Relaxed surfaces of CsBaSb (P-62m)

Miller indices refer to the conventional cell with roughly a = 9.3 Å, c = 5.7 Å. A slab's termination, or an adsorbate's site, needn't be the most stable one. Unless it was free, the lattice is the bulk crystal's, which may come from another functional.

A (0001) slab (9 Ba, 9 Cs and 9 Sb atoms), relaxed in r2SCAN with the first 9 atoms held:
27
Lattice="9.2193 0 0 -4.6096 7.9841 0 0 0 30.9757" pbc="T T F"
Ba 2.47 0 14.028
Ba -1.235 2.139 14.028
Sb 4.61 2.661 14.028
Sb 0 5.323 14.028
Ba 3.374 5.845 14.028
Sb 0 0 16.947
Cs 5.29 0 16.947
Cs 1.965 3.403 16.947
Cs -2.645 4.581 16.947
Ba 2.703 0 8.118
Ba -1.352 2.341 8.118
Ba 3.258 5.643 8.118
Sb 4.61 2.661 8.325
Sb 0 5.323 8.325
Sb 0 0 10.976
Cs 5.352 0 11.154
Cs 1.933 3.349 11.154
Cs -2.676 4.635 11.154
Ba 2.468 0 19.79
Ba -1.234 2.137 19.79
Ba 3.376 5.847 19.79
Sb 4.61 2.661 20.085
Sb 0 5.323 20.085
Sb 0 0 22.223
Cs 5.464 0 22.847
Cs 1.878 3.252 22.847
Cs -2.732 4.732 22.847

A (10-10) slab (6 Ba, 6 Cs and 6 Sb atoms), relaxed in r2SCAN:
18
Lattice="5.8383 0 0 0 9.2193 0 0 0 31.1699" pbc="T T F"
Cs 2.919 1.538 7.502
Sb 0 0.001 9.096
Ba 0 6.002 9.499
Sb 2.919 4.715 11.406
Ba 0 2.274 11.562
Cs 2.919 8.672 11.652
Ba 0 6.049 13.707
Sb 0 0.181 14.327
Cs 2.919 2.847 14.9
Cs 2.919 7.457 16.27
Sb 0 4.791 16.843
Ba 0 1.439 17.462
Cs 2.919 4.063 19.518
Ba 0 6.883 19.608
Sb 2.919 0.105 19.763
Ba 0 1.393 21.671
Sb 0 4.611 22.074
Cs 2.919 6.148 23.668

A (11-21) slab (9 Ba, 9 Cs and 9 Sb atoms), relaxed in r2SCAN with the first 9 atoms held:
27
Lattice="10.9124 0 0 -0.7709 10.8851 0 0 0 25.4247" pbc="T T F"
Sb 4.685 5.029 11.808
Ba 2.08 2.233 11.938
Cs 9.469 10.163 12.342
Ba 8.334 5.807 12.647
Ba 5.204 8.724 12.647
Cs 6.345 1.818 13.35
Cs 1.366 6.458 13.35
Sb 10.142 3.077 13.617
Sb 2.353 10.334 13.617
Ba 9.361 10.048 8.351
Sb 1.62 1.739 8.594
Cs 6.439 6.911 8.569
Ba 4.974 2.202 9.253
Ba 1.845 5.117 9.253
Sb 10.045 7.003 9.716
Sb 6.276 10.515 9.716
Cs 9.068 3.074 9.791
Cs 2.426 9.262 9.791
Sb 7.767 8.336 15.133
Ba 5.294 5.682 15.876
Ba 8.962 1.048 16.082
Ba 0.412 9.013 16.082
Cs 2.513 2.697 16.536
Sb 6.36 2.691 17.013
Sb 2.235 6.535 17.013
Cs 9.423 5.267 17.368
Cs 4.588 9.772 17.368

A (10-11) slab (9 Ba, 9 Cs and 9 Sb atoms), relaxed in r2SCAN with the first 11 atoms held:
27
Lattice="9.2193 0 0 4.6096 9.891 0 0 0 30.1704" pbc="T T F"
Cs 6.574 8.867 12.555
Ba 2.47 3.446 12.903
Cs 11.184 7.916 13.25
Ba 7.984 1.719 14.166
Sb 4.61 1.298 14.474
Cs 5.29 5.169 15.259
Sb 9.219 5.169 15.259
Sb 4.61 9.041 16.045
Ba 7.984 8.619 16.353
Cs 1.965 2.422 17.268
Ba 11.69 6.892 17.615
Ba 6.751 6.226 8.228
Cs 11.066 4.198 8.419
Ba 12.561 8.535 9.558
Sb 9.352 7.473 9.709
Cs 5.04 1.522 10.425
Sb 4.667 5.569 10.799
Sb 9.099 1.822 10.854
Ba 7.993 5.042 11.845
Cs 6.819 1.517 18.108
Sb 4.592 4.81 19.309
Ba 7.955 5.257 19.275
Sb 9.215 8.576 19.607
Cs 5.217 8.822 20.19
Sb 9.78 2.804 20.807
Ba 3.813 1.925 20.954
Cs 11.182 6.089 22.084

A (0001) slab (18 Ba, 18 Cs and 18 Sb atoms), relaxed in r2SCAN with the first 26 atoms held:
54
Lattice="9.2193 0 0 0 15.9682 0 0 0 33.8948" pbc="T T F"
Sb 0 0 14.028
Cs 5.29 0 14.028
Cs 1.965 3.403 14.028
Cs 6.574 4.581 14.028
Cs 0.68 7.984 14.028
Sb 4.61 7.984 14.028
Cs 6.574 11.387 14.028
Cs 1.965 12.565 14.028
Ba 2.47 0 16.947
Ba 7.984 2.139 16.947
Sb 4.61 2.661 16.947
Sb 0 5.323 16.947
Ba 3.374 5.845 16.947
Ba 7.08 7.984 16.947
Ba 3.374 10.124 16.947
Sb 0 10.645 16.947
Sb 4.61 13.307 16.947
Ba 7.984 13.829 16.947
Sb 0 0 19.867
Cs 5.29 0 19.867
Cs 1.965 3.403 19.867
Cs 6.574 4.581 19.867
Cs 0.68 7.984 19.867
Sb 4.61 7.984 19.867
Cs 6.574 11.387 19.867
Cs 1.965 12.565 19.867
Cs 5.185 0.396 7.979
Cs 1.787 12.638 8.044
Cs 6.959 12.16 8.07
Sb 8.937 15.666 8.719
Ba 8.044 2.448 10.633
Sb 4.431 13.027 10.736
Ba 3.416 5.433 10.856
Sb 9.114 10.85 10.987
Sb 4.631 2.417 11.114
Sb 0.141 5.566 11.131
Ba 7.291 8.091 11.053
Ba 2.294 15.811 11.074
Ba 3.079 9.986 11.273
Ba 7.703 14.034 11.379
Ba 3.093 6.05 22.516
Ba 7.689 2.001 22.622
Ba 2.681 0.106 22.842
Ba 6.904 7.827 22.82
Sb 0.022 10.401 22.781
Sb 4.751 13.55 22.764
Sb 4.504 2.866 22.908
Ba 8.026 13.417 23.039
Sb 9.041 5.043 23.158
Ba 3.435 10.432 23.262
Sb 4.327 7.682 25.176
Cs 2.349 4.175 25.825
Cs 6.396 4.654 25.85
Cs 0.575 8.38 25.916
